Relaxed structures: P63mc GaN(10-10) on Pna21 MgSiN2(100)

2 cells of GaN(10-10) on 1 of MgSiN2(100), with [0001] along [001]; the film is strained by +1.3% and −4.0% in the plane and +0.8% along its normal. The learned potential PET-MAD placed the film on the substrate, for up to three pairs of terminations. DFT then relaxed up to 6 Å on each side of the interface, with the rest of the substrate held and the rest of the film rigid, and the same atoms of each slab alone.

The interface (28 Ga, 14 Mg, 56 N and 14 Si atoms), relaxed in r2SCAN+rVV10:
112
Lattice="4.9739 0 0 0 6.4453 0 0 0 50.4" pbc="T T F"
N 0.395 5.487 7.145
Mg 2.405 5.611 7.192
N 0.695 2.598 7.492
Si 2.312 2.469 7.707
N 3.196 3.856 7.936
Mg 4.969 0.757 8.043
Si 4.957 4.114 7.998
N 2.885 0.973 8.242
N 0.364 4.202 9.765
Mg 2.485 4.057 9.942
Si 2.409 0.785 9.972
N 0.696 0.611 10.058
N 3.193 5.838 10.587
Mg 4.971 2.423 10.744
Si 4.924 5.625 10.681
N 2.866 2.216 10.877
N 0.383 5.444 12.372
Mg 2.485 5.654 12.504
Si 2.422 2.414 12.575
N 0.694 2.606 12.688
N 3.18 3.839 13.202
Si 4.909 4.031 13.315
Mg 4.971 0.792 13.386
N 2.87 1.001 13.518
N 0.383 4.224 15.003
Mg 2.485 4.014 15.135
Si 2.422 0.809 15.206
N 0.694 0.616 15.319
N 3.18 5.829 15.833
Si 4.909 5.637 15.945
Mg 4.971 2.431 16.017
N 2.87 2.221 16.149
N 0.383 5.444 17.633
Si 2.422 2.414 17.836
Mg 2.485 5.654 17.765
N 0.694 2.606 17.949
N 3.18 3.839 18.463
Mg 4.971 0.792 18.647
Si 4.909 4.031 18.576
N 2.87 1.001 18.779
N 0.382 4.227 20.259
Mg 2.472 4.025 20.372
Si 2.426 0.818 20.473
N 0.698 0.605 20.597
N 3.181 5.826 21.085
Si 4.905 5.624 21.219
Mg 4.965 2.43 21.253
N 2.866 2.262 21.389
N 0.356 5.395 22.92
Mg 2.465 5.617 23.004
Si 2.401 2.366 23.084
N 0.677 2.598 23.165
N 3.148 3.81 23.848
Mg 4.93 0.795 23.885
N 2.865 0.935 23.894
Si 4.913 3.978 23.861
N 0.456 4.079 25.566
Ga 2.373 0.844 25.736
Ga 2.41 4.014 25.69
N 0.476 0.821 25.825
Ga 4.874 2.429 26.623
N 2.951 5.627 26.595
Ga 4.874 5.67 26.628
N 2.954 2.457 26.661
Ga 2.383 2.441 28.495
N 0.463 2.457 28.48
N 0.463 5.637 28.48
Ga 2.383 5.647 28.463
N 2.95 0.815 29.385
Ga 4.876 0.823 29.384
Ga 4.867 4.047 29.408
N 2.95 4.051 29.402
N 0.462 0.825 31.247
Ga 2.386 0.822 31.245
N 0.462 4.047 31.247
Ga 2.386 4.044 31.245
N 2.949 2.434 32.167
Ga 4.873 2.435 32.169
N 2.949 5.657 32.167
Ga 4.873 5.658 32.169
N 0.462 2.436 34.024
Ga 2.386 2.433 34.022
N 0.462 5.659 34.024
Ga 2.386 5.656 34.022
N 2.949 0.823 34.944
Ga 4.873 0.824 34.946
N 2.949 4.046 34.944
Ga 4.873 4.047 34.946
N 0.462 0.825 36.801
Ga 2.386 0.822 36.798
N 0.462 4.047 36.801
Ga 2.386 4.044 36.798
N 2.949 2.434 37.72
Ga 4.873 2.435 37.723
N 2.949 5.657 37.72
Ga 4.873 5.658 37.723
N 0.471 2.433 39.575
Ga 2.399 2.433 39.586
N 0.471 5.656 39.575
Ga 2.399 5.656 39.586
Ga 4.859 0.822 40.449
Ga 4.859 4.045 40.449
N 2.945 0.822 40.5
N 2.945 4.044 40.5
N 0.488 0.821 42.345
N 0.488 4.044 42.345
Ga 2.401 0.821 42.429
Ga 2.401 4.044 42.429
Ga 4.722 2.433 42.999
Ga 4.722 5.655 42.999
N 2.934 2.432 43.271
N 2.934 5.655 43.271

The strained slab of P63mc GaN(10-10) alone (28 Ga and 28 N atoms), relaxed in r2SCAN+rVV10:
56
Lattice="4.9739 0 0 0 6.4453 0 0 0 30.72" pbc="T T F"
N 0.453 0.824 6.581
N 0.453 4.047 6.581
Ga 2.244 0.824 6.828
Ga 2.244 4.047 6.828
Ga 4.893 2.436 7.408
Ga 4.893 5.658 7.408
N 2.978 2.435 7.496
N 2.978 5.658 7.496
N 0.462 2.436 9.347
N 0.462 5.659 9.347
Ga 2.374 2.435 9.391
Ga 2.374 5.658 9.391
N 2.961 0.824 10.268
Ga 4.888 0.825 10.255
N 2.961 4.047 10.268
Ga 4.888 4.047 10.255
N 0.466 0.827 12.122
Ga 2.389 0.824 12.12
N 0.466 4.049 12.122
Ga 2.389 4.046 12.12
N 2.952 2.436 13.042
Ga 4.876 2.437 13.044
N 2.952 5.659 13.042
Ga 4.876 5.66 13.044
N 0.466 2.438 14.899
Ga 2.389 2.435 14.896
N 0.466 5.66 14.899
Ga 2.389 5.658 14.896
N 2.952 0.825 15.818
Ga 4.876 0.826 15.821
N 2.952 4.048 15.818
Ga 4.876 4.048 15.821
N 0.466 0.827 17.676
Ga 2.389 0.824 17.673
N 0.466 4.049 17.676
Ga 2.389 4.046 17.673
N 2.952 2.436 18.595
Ga 4.876 2.437 18.598
N 2.952 5.659 18.595
Ga 4.876 5.66 18.598
N 0.475 2.435 20.45
N 0.475 5.658 20.45
Ga 2.402 2.435 20.461
Ga 2.402 5.657 20.461
Ga 4.862 0.824 21.323
Ga 4.862 4.047 21.323
N 2.948 0.824 21.375
N 2.948 4.046 21.375
N 0.491 0.823 23.22
N 0.491 4.046 23.22
Ga 2.405 0.823 23.304
Ga 2.405 4.046 23.304
Ga 4.726 2.434 23.874
Ga 4.726 5.657 23.874
N 2.937 2.434 24.146
N 2.937 5.657 24.146
